Relaxed structures from a DFT study of one N2 molecule on free-standing monolayer h-BN with a four-atom hole (one N and its three neighbours) whose 6 rim atoms are replaced by O

They can include metastable forms, forms that only their symmetry keeps from distorting, and reference structures, such as a clean host or a free molecule. Many lattices were held, and may come from another functional. Learned potentials proposed many of the starting structures, and made any amorphous part.

A sheet (33 B, 31 N and 6 O atoms), relaxed in r2SCAN+rVV10:
70
Lattice="14.9898 0 0 -7.4949 12.9816 0 0 0 14" pbc="T T F"
O 6.141 10.81 5.745
B 3.708 0.668 5.833
B 6.237 0.716 5.838
B 8.747 0.716 5.825
B 11.275 0.667 5.788
N 3.681 2.124 5.822
N 11.302 2.124 5.8
O -1.205 2.249 5.812
N 6.228 2.158 5.825
N 8.756 2.158 5.815
O 1.199 2.25 5.801
B -0.003 2.917 5.816
B 2.433 2.875 5.818
B 4.956 2.86 5.823
B 7.492 2.878 5.818
B 10.027 2.86 5.811
B 12.55 2.875 5.812
N -2.494 4.322 5.829
N 2.487 4.322 5.83
N 4.984 4.312 5.82
N 7.492 4.324 5.815
N 9.999 4.312 5.818
N -0.003 4.353 5.837
B 3.74 5.041 5.829
B 6.24 5.046 5.816
B 8.743 5.046 5.818
B 11.243 5.041 5.829
B -1.254 5.059 5.843
B 1.248 5.059 5.842
N 3.746 6.486 5.834
N 6.248 6.501 5.813
N 8.735 6.501 5.82
N 11.237 6.486 5.842
B 2.497 7.208 5.849
B 4.995 7.214 5.82
B 9.988 7.214 5.834
B 7.492 7.252 5.813
N -4.997 8.659 5.84
N 4.991 8.658 5.811
N 7.492 8.723 5.805
B 3.733 9.364 5.827
B 6.217 9.429 5.786
B 8.766 9.429 5.825
O -6.149 10.811 5.835
N 3.72 10.8 5.817
B -4.969 11.518 5.839
B 2.483 11.53 5.83
B 4.963 11.518 5.772
O -4.946 12.892 5.83
O 4.939 12.893 5.751
N -2.507 12.972 5.845
N -0.003 12.98 5.842
N 2.5 12.972 5.814
N -1.254 6.495 5.86
N 1.247 6.495 5.856
B -2.503 7.208 5.858
B -0.003 7.212 5.865
N -2.496 8.646 5.867
N 2.49 8.646 5.852
N -0.003 8.651 5.873
B -3.74 9.364 5.855
B -1.249 9.371 5.871
B 1.243 9.371 5.863
N -3.726 10.8 5.854
N -1.245 10.812 5.868
N 1.239 10.812 5.856
B -2.489 11.53 5.857
B -0.003 11.537 5.857
N 6.956 12.654 8.198
N 0.329 0.344 8.255

A sheet (33 B, 31 N and 6 O atoms), relaxed in r2SCAN+rVV10:
70
Lattice="14.9898 0 0 -7.4949 12.9816 0 0 0 14" pbc="T T F"
O -4.953 12.902 5.745
N 4.981 -0.001 5.802
N 7.484 0.007 5.824
N 9.987 -0.001 5.822
B 3.7 0.676 5.784
B 6.229 0.725 5.812
B 8.739 0.725 5.822
B 11.268 0.676 5.809
N 3.674 2.133 5.805
N 11.294 2.133 5.821
N 6.22 2.167 5.807
N 8.748 2.167 5.814
B 2.426 2.883 5.829
B 4.948 2.869 5.808
B 7.484 2.887 5.809
B 10.02 2.869 5.817
B 12.542 2.883 5.838
N -2.501 4.331 5.838
N 2.479 4.331 5.833
N 4.976 4.321 5.811
N 7.484 4.333 5.805
N 9.992 4.321 5.816
N -0.011 4.361 5.848
B 3.732 5.05 5.822
B 11.236 5.05 5.825
B -1.262 5.067 5.845
B 1.24 5.067 5.844
B 6.232 5.055 5.806
B 8.736 5.055 5.807
N -1.261 6.504 5.846
N 1.24 6.503 5.848
N 3.738 6.495 5.826
N 6.24 6.51 5.803
N 8.728 6.51 5.8
N 11.23 6.495 5.821
B -2.511 7.217 5.833
B -0.011 7.221 5.85
B 2.489 7.217 5.84
B 4.987 7.223 5.814
B 9.981 7.223 5.806
B 7.484 7.26 5.797
N -5.005 8.667 5.796
N -2.504 8.655 5.829
N 2.482 8.655 5.844
N 4.983 8.667 5.813
N 7.484 8.732 5.788
B -3.747 9.373 5.808
B -1.257 9.379 5.838
B 1.235 9.379 5.847
B 3.725 9.373 5.829
B 6.21 9.437 5.796
B 8.759 9.438 5.778
O -6.156 10.819 5.755
N -3.733 10.809 5.799
N -1.253 10.821 5.831
N 1.231 10.821 5.842
N 3.712 10.809 5.826
O 6.134 10.82 5.79
B -4.976 11.528 5.767
B -2.497 11.539 5.811
B -0.011 11.546 5.834
B 2.475 11.539 5.831
B 4.955 11.527 5.8
O 4.931 12.901 5.782
O -1.213 2.258 5.855
O 1.191 2.257 5.852
B -0.011 2.925 5.852
N -0.011 8.66 5.85
N -6.951 12.734 8.225
N 6.944 12.808 8.255

A sheet (33 B, 31 N and 6 O atoms), relaxed in r2SCAN+rVV10:
70
Lattice="14.9898 0 0 -7.4949 12.9816 0 0 0 14" pbc="T T F"
N -0.167 0.517 5.736
N -6.958 12.657 5.785
N -0.01 8.661 8.138
N 2.482 8.656 8.144
B -1.257 9.381 8.147
B 1.236 9.381 8.136
N 1.232 10.822 8.135
N 3.713 10.81 8.146
B -0.01 11.547 8.147
B 2.476 11.54 8.142
N 4.981 0.001 8.195
N 7.485 0.009 8.163
N 9.989 0.001 8.153
B 3.701 0.677 8.224
B 6.23 0.726 8.185
B 8.74 0.726 8.166
B 11.269 0.678 8.164
N 3.674 2.134 8.22
N 11.295 2.134 8.185
N 6.221 2.168 8.198
N 8.749 2.168 8.183
O -1.212 2.26 8.229
O 1.192 2.259 8.224
B -0.011 2.927 8.214
B 2.427 2.885 8.216
B 4.949 2.87 8.208
B 7.485 2.889 8.194
B 10.021 2.87 8.187
B 12.543 2.885 8.2
N -2.501 4.332 8.187
N 2.48 4.332 8.199
N 4.977 4.322 8.203
N 7.485 4.334 8.201
N 9.992 4.322 8.194
N -0.01 4.363 8.188
B -1.261 5.069 8.178
B 1.24 5.069 8.182
B 3.733 5.051 8.194
B 6.233 5.056 8.2
B 8.736 5.056 8.198
B 11.236 5.051 8.186
N -1.261 6.505 8.16
N 1.24 6.505 8.161
N 3.739 6.496 8.177
N 6.241 6.511 8.195
N 8.728 6.511 8.2
N 11.23 6.496 8.179
B -2.51 7.218 8.165
B -0.01 7.222 8.151
B 2.489 7.218 8.16
B 4.988 7.224 8.181
B 9.981 7.224 8.192
B 7.485 7.262 8.2
N -5.004 8.668 8.199
N -2.503 8.656 8.161
N 4.984 8.669 8.168
N 7.485 8.733 8.203
B -3.747 9.374 8.183
B 3.726 9.374 8.151
B 6.211 9.439 8.177
B 8.759 9.439 8.222
N -3.733 10.81 8.192
N -1.253 10.822 8.151
O 6.136 10.821 8.156
B -4.976 11.527 8.236
B -2.496 11.54 8.178
B 4.956 11.528 8.151
O 4.934 12.903 8.153
O -6.154 10.82 8.264
O -4.953 12.903 8.254
